Relaxed structures: Fd-3m YPt2(110) on F-43m GaSb(110)

2 cells of YPt2(110) on 3 of GaSb(110), with [001] along [1-1-2]; the film is strained by −2.0% and −2.0% in the plane and +1.9% along its normal. The learned potential PET-MAD placed the film on the substrate, for up to three pairs of terminations. DFT then relaxed up to 6 Å on each side of the interface, with the rest of the substrate held and the rest of the film rigid, and the same atoms of each slab alone.

The interface (33 Ga, 40 Pt, 33 Sb and 20 Y atoms), relaxed in r2SCAN+rVV10:
126
Lattice="4.3202 6.1097 0 -8.6404 6.1097 0 0 0 50.4" pbc="T T F"
Sb -2.166 1.736 7.293
Sb -6.486 7.846 7.293
Sb -2.166 7.846 7.293
Ga -0.007 0.458 8.073
Ga -4.328 6.568 8.073
Ga -0.007 6.568 8.073
Ga -2.155 3.026 9.631
Ga -6.476 9.136 9.631
Ga -2.156 9.136 9.631
Sb -4.317 4.568 9.759
Sb 0.003 4.568 9.759
Sb -4.317 10.677 9.759
Ga 0.003 0.015 11.902
Sb -2.157 1.552 11.866
Ga -4.317 6.124 11.902
Ga 0.003 6.124 11.902
Sb -6.477 7.662 11.866
Sb -2.157 7.662 11.866
Ga -2.16 3.055 14.048
Ga 2.16 3.055 14.048
Sb -4.32 4.582 14.048
Sb 0 4.582 14.048
Ga -2.16 9.165 14.048
Sb -4.32 10.692 14.048
Ga 0 0 16.208
Sb -2.16 1.527 16.208
Ga -4.32 6.11 16.208
Ga 0 6.11 16.208
Sb -6.48 7.637 16.208
Sb -2.16 7.637 16.208
Ga -2.16 3.055 18.368
Ga 2.16 3.055 18.368
Sb -4.32 4.582 18.368
Sb 0 4.582 18.368
Ga -2.16 9.165 18.368
Sb -4.32 10.692 18.368
Ga 0 0 20.528
Sb -2.16 1.527 20.528
Ga -4.32 6.11 20.528
Ga 0 6.11 20.528
Sb -6.48 7.637 20.528
Sb -2.16 7.637 20.528
Ga -2.16 3.055 22.688
Ga 2.16 3.055 22.688
Sb -4.32 4.582 22.688
Sb 0 4.582 22.688
Ga -2.16 9.165 22.688
Sb -4.32 10.692 22.688
Ga -4.295 6.241 24.715
Ga 0.008 0.023 24.83
Sb 2.108 7.525 24.765
Sb -6.482 7.678 24.874
Sb -2.126 7.714 24.861
Ga -0.058 5.998 24.957
Sb -4.201 4.702 26.797
Ga -2.224 2.937 26.863
Ga -2.154 9.474 26.872
Ga -6.325 9.08 27.143
Sb -4.393 10.895 27.094
Sb -0.002 4.372 27.181
Sb -1.765 7.867 28.9
Ga -3.574 5.778 29.139
Sb 1.181 7.961 29.226
Ga 3.72 5.945 29.506
Sb -5.409 7.932 29.508
Ga -0.697 4.707 29.796
Pt -2.981 3.982 30.795
Pt 1.5 5.744 30.783
Pt -7.551 7.018 30.895
Pt -2.999 8.803 30.976
Y -5.645 5.016 31.364
Y -1.362 1.838 32.063
Y -0.482 7.895 32.107
Pt 1.255 3.36 32.219
Pt -0.852 4.968 32.269
Pt -3.145 6.309 32.301
Pt -5.254 7.934 32.286
Y -4.675 10.857 32.285
Pt -2.989 3.943 33.554
Pt 1.33 5.63 33.585
Pt -7.414 7.146 33.607
Pt -3.082 8.594 33.668
Y -4.757 6.184 34.733
Y -0.364 3.268 34.898
Y -1.435 6.354 34.944
Pt -0.884 9.357 34.925
Pt 3.444 6.339 34.994
Pt 1.28 7.851 35.014
Y -5.736 9.354 35.001
Pt -3.047 10.91 34.956
Pt -3.035 4.043 36.323
Pt 1.287 5.567 36.323
Pt -7.356 7.098 36.323
Pt -3.033 8.622 36.323
Y -1.402 1.767 37.697
Pt 1.285 3.278 37.7
Y -5.723 4.822 37.697
Pt -0.875 4.806 37.696
Pt -3.035 6.333 37.7
Y -0.348 7.843 37.697
Pt -5.195 7.861 37.696
Y -4.668 10.897 37.697
Pt -3.029 4.049 39.08
Pt 1.281 5.564 39.078
Pt -7.349 7.104 39.08
Pt -3.04 8.619 39.078
Y -0.348 3.245 40.324
Y -4.668 6.3 40.324
Y -1.39 6.353 40.326
Y -5.71 9.408 40.326
Pt 3.448 6.323 40.401
Pt 1.297 7.862 40.402
Pt -0.872 9.377 40.401
Pt -3.024 10.916 40.402
Pt -3.215 3.79 42.128
Pt 1.455 5.813 42.116
Pt -7.535 6.845 42.128
Pt -2.865 8.868 42.116
Pt 1.287 3.276 42.748
Pt -0.878 4.796 42.749
Pt -3.034 6.331 42.748
Pt -5.198 7.851 42.749
Y -1.321 1.881 43.137
Y -5.641 4.936 43.137
Y -0.433 7.719 43.142
Y -4.753 10.774 43.142

The strained slab of Fd-3m YPt2(110) alone (40 Pt and 20 Y atoms), relaxed in r2SCAN+rVV10:
60
Lattice="4.3202 6.1097 0 -8.6404 6.1097 0 0 0 25.6" pbc="T T F"
Pt -3.268 3.755 6.741
Pt 1.476 5.881 6.742
Pt -7.588 6.811 6.741
Pt -2.845 8.936 6.742
Y -1.355 1.873 7.804
Y -5.675 4.927 7.804
Y -0.432 7.761 7.808
Y -4.751 10.817 7.811
Pt 1.268 3.281 7.923
Pt -0.886 4.817 7.921
Pt -3.052 6.335 7.922
Pt -5.206 7.872 7.922
Pt -2.99 4.112 9.351
Pt 1.229 5.499 9.351
Pt -7.309 7.166 9.351
Pt -3.09 8.554 9.351
Pt 3.409 6.417 10.644
Pt 1.19 7.862 10.647
Pt -0.911 9.472 10.644
Pt -3.13 10.916 10.647
Y -0.379 3.272 10.689
Y -4.699 6.327 10.689
Y -1.428 6.371 10.689
Y -5.749 9.425 10.69
Pt -3.043 4.044 12.04
Pt 1.28 5.568 12.04
Pt -7.363 7.099 12.04
Pt -3.04 8.623 12.04
Y -1.409 1.768 13.414
Pt 1.278 3.279 13.417
Y -5.73 4.823 13.414
Pt -0.882 4.807 13.413
Pt -3.043 6.334 13.417
Y -0.355 7.844 13.414
Pt -5.202 7.862 13.413
Y -4.675 10.899 13.414
Pt -3.036 4.05 14.797
Pt 1.273 5.566 14.794
Pt -7.356 7.105 14.797
Pt -3.047 8.62 14.794
Y -0.355 3.246 16.041
Y -4.675 6.301 16.041
Y -1.397 6.354 16.043
Y -5.718 9.409 16.043
Pt 3.441 6.324 16.118
Pt 1.29 7.863 16.119
Pt -0.879 9.379 16.118
Pt -3.031 10.918 16.119
Pt -3.222 3.792 17.845
Pt 1.448 5.814 17.832
Pt -7.542 6.846 17.845
Pt -2.872 8.869 17.832
Pt 1.279 3.277 18.465
Pt -0.885 4.797 18.465
Pt -3.041 6.332 18.465
Pt -5.205 7.852 18.465
Y -1.328 1.882 18.854
Y -5.648 4.937 18.854
Y -0.44 7.72 18.859
Y -4.76 10.775 18.859

The interface (33 Ga, 40 Pt, 33 Sb and 20 Y atoms), relaxed in r2SCAN+rVV10:
126
Lattice="4.3202 6.1097 0 -8.6404 6.1097 0 0 0 50.4" pbc="T T F"
Sb -2.166 1.736 7.001
Sb -6.486 7.846 7.001
Sb -2.166 7.846 7.001
Ga -0.007 0.458 7.781
Ga -4.328 6.568 7.781
Ga -0.007 6.568 7.781
Ga -2.155 3.026 9.339
Ga -6.476 9.136 9.339
Ga -2.156 9.136 9.339
Sb -4.317 4.568 9.467
Sb 0.003 4.568 9.467
Sb -4.317 10.677 9.467
Ga 0.003 0.015 11.61
Sb -2.157 1.552 11.574
Ga -4.317 6.124 11.61
Ga 0.003 6.124 11.61
Sb -6.477 7.662 11.574
Sb -2.157 7.662 11.574
Ga -2.16 3.055 13.755
Ga 2.16 3.055 13.755
Sb -4.32 4.582 13.755
Sb 0 4.582 13.755
Ga -2.16 9.165 13.755
Sb -4.32 10.692 13.755
Ga 0 0 15.915
Sb -2.16 1.527 15.915
Ga -4.32 6.11 15.915
Ga 0 6.11 15.915
Sb -6.48 7.637 15.915
Sb -2.16 7.637 15.915
Ga -2.16 3.055 18.076
Ga 2.16 3.055 18.076
Sb -4.32 4.582 18.076
Sb 0 4.582 18.076
Ga -2.16 9.165 18.076
Sb -4.32 10.692 18.076
Ga 0 0 20.236
Sb -2.16 1.527 20.236
Ga -4.32 6.11 20.236
Ga 0 6.11 20.236
Sb -6.48 7.637 20.236
Sb -2.16 7.637 20.236
Ga -2.16 3.055 22.396
Ga 2.16 3.055 22.396
Sb -4.32 4.582 22.396
Sb 0 4.582 22.396
Ga -2.16 9.165 22.396
Sb -4.32 10.692 22.396
Ga -4.357 6.186 24.473
Ga 0.073 6.178 24.468
Sb -2.139 7.609 24.493
Sb -2.099 1.562 24.598
Sb -6.527 7.619 24.565
Ga -4.315 12.121 24.633
Ga -2.209 3.38 26.547
Sb 0.159 4.544 26.52
Sb -4.479 4.713 26.64
Ga -2.191 9.099 26.648
Sb -4.363 10.597 26.826
Ga -6.496 8.874 26.916
Ga -0.001 1.5 28.609
Sb -1.914 7.287 28.616
Ga 0.49 5.965 28.682
Ga -4.2 5.697 29.103
Sb -2.383 2.954 29.2
Sb -5.892 8.201 29.687
Y -3.977 10.853 29.887
Pt 2.382 6.467 30.108
Pt -1.609 9.385 30.125
Pt -5.809 5.84 31.112
Pt 0.598 1.257 31.15
Pt -3.557 4.377 31.162
Y 0.079 7.468 31.438
Y -3.289 7.561 31.546
Y 1.326 4.243 31.571
Pt -1.383 2.929 31.68
Pt -1.562 5.331 32.674
Pt 2.9 6.638 32.796
Pt -1.314 9.829 32.813
Pt -5.923 7.99 32.863
Y -7.594 5.622 33.635
Pt 0.655 5.914 34.081
Pt -3.673 8.909 34.127
Y -3.067 2.845 34.156
Pt 2.733 4.288 34.155
Y -4.256 5.902 34.226
Pt -1.452 7.499 34.173
Y 0.163 2.734 34.26
Pt -1.473 5.183 35.517
Pt 2.821 6.617 35.502
Pt -1.533 9.75 35.511
Pt -5.755 8.223 35.619
Pt 0.67 1.329 36.889
Pt -1.491 2.856 36.886
Pt -3.651 4.384 36.889
Y 1.198 4.366 36.886
Pt -5.812 5.911 36.886
Y -3.122 7.421 36.886
Y 0.142 7.456 36.886
Y -4.178 10.511 36.886
Pt 2.804 6.641 38.177
Pt -1.516 9.695 38.177
Pt -1.523 5.098 38.329
Pt -5.843 8.153 38.329
Y -3.114 2.853 39.562
Y 0.174 2.92 39.606
Pt 2.816 4.378 39.584
Y -7.434 5.908 39.562
Pt 0.662 5.921 39.585
Y -4.146 5.975 39.606
Pt -1.504 7.433 39.584
Pt -3.659 8.976 39.585
Pt 2.864 6.718 40.848
Pt -1.457 9.773 40.848
Pt -1.279 5.448 41.361
Pt -5.599 8.503 41.361
Pt 0.729 1.39 42.106
Pt -1.451 2.93 42.106
Pt -3.591 4.445 42.106
Pt -5.771 5.985 42.106
Y 1.159 4.312 42.502
Y -3.161 7.366 42.502
Y 0.265 7.63 42.503
Y -4.056 10.685 42.503
Pt 2.652 6.426 43.456
Pt -1.668 9.481 43.456

The strained slab of Fd-3m YPt2(110) alone (40 Pt and 20 Y atoms), relaxed in r2SCAN+rVV10:
60
Lattice="4.3202 6.1097 0 -8.6404 6.1097 0 0 0 26.88" pbc="T T F"
Pt 2.73 6.476 6.875
Pt -1.59 9.53 6.875
Y 1.237 4.364 7.9
Y -3.083 7.418 7.9
Y 0.32 7.65 7.856
Y -4 10.704 7.856
Pt 0.784 1.413 8.236
Pt -1.394 2.953 8.235
Pt -3.537 4.468 8.236
Pt -5.714 6.008 8.235
Pt -1.215 5.479 8.907
Pt -5.535 8.534 8.907
Pt 2.904 6.719 9.467
Pt -1.416 9.774 9.467
Pt 2.824 4.36 10.733
Pt 0.681 5.927 10.736
Pt -1.496 7.415 10.733
Pt -3.639 8.982 10.736
Y -3.092 2.838 10.799
Y 0.194 2.907 10.762
Y -7.412 5.893 10.799
Y -4.126 5.962 10.762
Pt -1.487 5.096 12.046
Pt -5.807 8.151 12.046
Pt 2.845 6.633 12.122
Pt -1.475 9.688 12.122
Pt 0.693 1.306 13.485
Pt -1.468 2.833 13.482
Y 1.222 4.343 13.482
Pt -3.628 4.361 13.485
Pt -5.788 5.888 13.482
Y -3.099 7.398 13.482
Y 0.165 7.434 13.482
Y -4.155 10.488 13.482
Pt 2.828 6.618 14.773
Pt -1.493 9.673 14.773
Pt -1.5 5.075 14.925
Pt -5.82 8.13 14.925
Y -3.09 2.83 16.159
Y 0.197 2.897 16.203
Pt 2.84 4.356 16.181
Y -7.411 5.885 16.159
Pt 0.685 5.898 16.181
Y -4.123 5.952 16.203
Pt -1.481 7.41 16.181
Pt -3.635 8.953 16.181
Pt 2.887 6.695 17.444
Pt -1.433 9.75 17.444
Pt -1.255 5.426 17.957
Pt -5.576 8.48 17.957
Pt 0.752 1.367 18.703
Pt -1.427 2.908 18.702
Pt -3.568 4.422 18.703
Pt -5.748 5.962 18.702
Y 1.183 4.289 19.098
Y -3.138 7.344 19.098
Y 0.288 7.607 19.099
Y -4.032 10.662 19.099
Pt 2.675 6.403 20.052
Pt -1.645 9.458 20.052

The interface (33 Ga, 40 Pt, 33 Sb and 20 Y atoms), relaxed in r2SCAN+rVV10:
126
Lattice="4.3202 6.1097 0 -8.6404 6.1097 0 0 0 50.4" pbc="T T F"
Sb -2.166 1.736 7.062
Sb -6.486 7.846 7.062
Sb -2.166 7.846 7.062
Ga -0.007 0.458 7.842
Ga -4.328 6.568 7.842
Ga -0.007 6.568 7.842
Ga -2.155 3.026 9.4
Ga -6.476 9.136 9.4
Ga -2.156 9.136 9.4
Sb -4.317 4.568 9.528
Sb 0.003 4.568 9.528
Sb -4.317 10.677 9.528
Sb -2.157 1.552 11.635
Sb -6.477 7.662 11.635
Sb -2.157 7.662 11.635
Ga 0.003 0.015 11.671
Ga -4.317 6.124 11.671
Ga 0.003 6.124 11.671
Ga -2.16 3.055 13.816
Ga 2.16 3.055 13.816
Sb -4.32 4.582 13.816
Sb 0 4.582 13.816
Ga -2.16 9.165 13.816
Sb -4.32 10.692 13.816
Ga 0 0 15.976
Sb -2.16 1.527 15.976
Ga -4.32 6.11 15.976
Ga 0 6.11 15.976
Sb -6.48 7.637 15.976
Sb -2.16 7.637 15.976
Ga -2.16 3.055 18.136
Ga 2.16 3.055 18.136
Sb -4.32 4.582 18.136
Sb 0 4.582 18.136
Ga -2.16 9.165 18.136
Sb -4.32 10.692 18.136
Ga 0 0 20.297
Sb -2.16 1.527 20.297
Ga -4.32 6.11 20.297
Ga 0 6.11 20.297
Sb -6.48 7.637 20.297
Sb -2.16 7.637 20.297
Ga -2.16 3.055 22.457
Ga 2.16 3.055 22.457
Sb -4.32 4.582 22.457
Sb 0 4.582 22.457
Ga -2.16 9.165 22.457
Sb -4.32 10.692 22.457
Ga 0.019 0.074 24.55
Sb -2.154 1.556 24.634
Ga -4.353 6.066 24.636
Ga 0.017 6.131 24.575
Sb -2.189 7.575 24.552
Sb -6.446 7.682 24.69
Sb -4.361 4.432 26.732
Sb 0.017 4.62 26.719
Ga -2.221 9.065 26.689
Sb -4.269 10.744 26.68
Ga -2.097 3.054 26.829
Ga 2.169 3.104 26.913
Sb -2.371 7.441 28.75
Ga -8.112 6 28.881
Ga -0.07 5.978 28.936
Sb -2.242 1.601 29.053
Ga -4.53 5.549 29.09
Sb -6.41 8.619 29.589
Pt -0.14 1.42 30.748
Pt -6.462 6.071 30.697
Y -0.497 7.755 31.223
Pt -2.276 3.052 31.296
Y 0.25 4.364 31.354
Pt -4.394 4.573 31.385
Y -3.887 7.499 31.356
Y -4.924 10.757 31.381
Pt -2.37 10.14 32.527
Pt -2.22 5.285 32.642
Pt 2.292 6.822 32.558
Pt -6.765 8.148 32.598
Pt -0.043 6.226 33.826
Pt -2.226 7.706 33.797
Pt 1.973 4.504 33.89
Pt -4.483 9.098 33.851
Y -3.87 3.038 34.038
Y -0.628 3.028 34.065
Y -8.215 6.085 34.058
Y -4.975 6.107 34.057
Pt 2.06 6.787 35.342
Pt -2.329 9.877 35.336
Pt -2.17 5.455 35.362
Pt -6.545 8.415 35.361
Pt -0.092 1.52 36.688
Pt -2.252 3.047 36.691
Pt -4.412 4.575 36.688
Y 0.435 4.557 36.688
Pt -6.573 6.101 36.691
Y -3.885 7.611 36.688
Y -0.619 7.645 36.688
Y -4.94 10.7 36.688
Pt -2.252 5.339 38.064
Pt 2.07 6.863 38.063
Pt -6.573 8.394 38.064
Pt -2.25 9.918 38.063
Y -3.894 3.018 39.431
Y -0.613 3.077 39.43
Pt 2.054 4.574 39.434
Y -8.214 6.072 39.431
Y -4.934 6.132 39.43
Pt -0.095 6.116 39.434
Pt -2.266 7.628 39.434
Pt -4.415 9.171 39.434
Pt -2.278 5.296 40.728
Pt 2.097 6.902 40.734
Pt -6.598 8.351 40.728
Pt -2.223 9.957 40.734
Pt -0.091 1.526 42.125
Pt -2.257 3.047 42.124
Pt -4.411 4.581 42.125
Pt -6.577 6.102 42.124
Y 0.362 4.46 42.372
Y -3.958 7.515 42.372
Y -0.552 7.75 42.375
Y -4.872 10.805 42.375
Pt -2.063 5.617 43.354
Pt 1.872 6.598 43.359
Pt -6.384 8.671 43.354
Pt -2.449 9.653 43.359

The strained slab of Fd-3m YPt2(110) alone (40 Pt and 20 Y atoms), relaxed in r2SCAN+rVV10:
60
Lattice="4.3202 6.1097 0 -8.6404 6.1097 0 0 0 25.6" pbc="T T F"
Y 0.365 4.423 6.796
Y -3.956 7.478 6.796
Y -0.526 7.745 6.795
Y -4.846 10.8 6.797
Pt -0.082 1.522 7.068
Pt -2.26 3.025 7.069
Pt -4.402 4.577 7.068
Pt -6.581 6.079 7.069
Pt -2.074 5.529 7.814
Pt 1.938 6.621 7.813
Pt -6.394 8.583 7.816
Pt -2.381 9.675 7.813
Y -3.93 3.095 9.549
Y -0.705 3.073 9.549
Pt 1.777 4.546 9.467
Y -5.025 6.128 9.549
Y -8.249 6.151 9.549
Pt -0.17 6.374 9.466
Pt -2.543 7.601 9.467
Pt -4.49 9.43 9.466
Pt -2.235 5.314 10.79
Pt 2.087 6.847 10.79
Pt -6.554 8.369 10.79
Pt -2.233 9.902 10.79
Pt -0.085 1.507 12.184
Pt -2.245 3.034 12.187
Y 0.442 4.544 12.184
Pt -4.405 4.562 12.184
Pt -6.566 6.089 12.187
Y -3.878 7.599 12.184
Y -0.612 7.633 12.184
Y -4.933 10.688 12.184
Pt -2.245 5.326 13.56
Pt 2.077 6.851 13.559
Pt -6.566 8.381 13.56
Pt -2.243 9.906 13.559
Y -3.887 3.005 14.927
Y -0.606 3.064 14.926
Pt 2.061 4.561 14.93
Y -8.207 6.06 14.927
Y -4.927 6.119 14.926
Pt -0.088 6.103 14.929
Pt -2.259 7.616 14.93
Pt -4.408 9.158 14.929
Pt -2.271 5.284 16.224
Pt 2.104 6.889 16.23
Pt -6.591 8.339 16.224
Pt -2.216 9.944 16.23
Pt -0.084 1.513 17.621
Pt -2.249 3.034 17.619
Pt -4.404 4.568 17.621
Pt -6.57 6.089 17.619
Y 0.369 4.447 17.868
Y -3.951 7.502 17.868
Y -0.544 7.738 17.871
Y -4.865 10.792 17.871
Pt -2.056 5.604 18.85
Pt -6.377 8.659 18.85
Pt 1.879 6.585 18.855
Pt -2.442 9.64 18.855
